Relaxed surfaces of CsBiMg (P213)

Miller indices refer to the conventional cell with roughly a = 8.0 Å. A slab's termination, or an adsorbate's site, needn't be the most stable one. Unless it was free, the lattice is the bulk crystal's, which may come from another functional.

A (100) slab (8 Bi, 8 Cs and 8 Mg atoms), relaxed in r2SCAN:
24
Lattice="7.9858 0 0 0 7.9858 0 0 0 30.6117" pbc="T T F"
Cs 4.72 2.951 7.841
Bi 0.725 4.522 8.49
Mg 6.76 6.324 8.906
Bi 4.468 7.531 9.873
Cs 1.054 1.183 10.352
Mg 2.71 5.206 10.432
Mg 5.126 1.207 12.166
Cs 6.888 5.047 12.405
Bi 3.382 3.464 12.691
Bi 7.388 0.645 13.904
Mg 1.159 2.897 14.445
Cs 2.9 6.942 14.392
Cs 5.085 2.949 16.22
Mg 6.826 6.889 16.167
Bi 0.598 4.638 16.708
Bi 4.604 7.457 17.921
Cs 1.098 1.054 18.207
Mg 2.86 5.2 18.446
Mg 5.276 1.213 20.18
Cs 6.932 5.176 20.26
Bi 3.518 3.538 20.739
Mg 1.226 2.331 21.705
Bi 7.261 0.529 22.122
Cs 3.266 6.943 22.771

A (111) slab (12 Bi, 12 Cs and 12 Mg atoms), relaxed in r2SCAN with the first 12 atoms held:
36
Lattice="11.2937 0 0 5.6468 9.7806 0 0 0 28.9276" pbc="T T F"
Mg 12.887 4.18 12.801
Mg 8.47 6.311 12.801
Mg 12.524 9.07 12.801
Bi 11.294 6.52 13.426
Cs 5.647 3.26 14.052
Mg 0 0 14.81
Bi 8.47 0.66 14.799
Bi 1.983 2.115 14.799
Bi 6.487 7.006 14.799
Cs 10.023 3.994 16.127
Cs 14.117 6.683 16.127
Cs 9.741 8.884 16.127
Bi 0 0 7.411
Mg 8.84 0.321 8.715
Mg 1.504 1.964 8.715
Mg 6.596 7.496 8.715
Cs 11.294 6.52 9.273
Mg 5.647 3.26 9.924
Bi 6.479 0.475 10.103
Bi 2.819 3.932 10.103
Bi 7.643 5.374 10.103
Cs 2.996 0.092 11.747
Cs 9.716 2.549 11.747
Cs 4.228 7.14 11.747
Mg 7.197 0.852 17.48
Mg 2.786 3.122 17.48
Mg 6.957 5.807 17.48
Bi 5.647 3.26 17.983
Cs 0 0 18.776
Mg 11.294 6.52 19.381
Bi 12.234 3.752 19.49
Bi 8.426 7.09 19.49
Bi 13.221 8.719 19.49
Cs 4.264 0.64 20.693
Cs 8.608 3.373 20.693
Cs 4.069 5.768 20.693
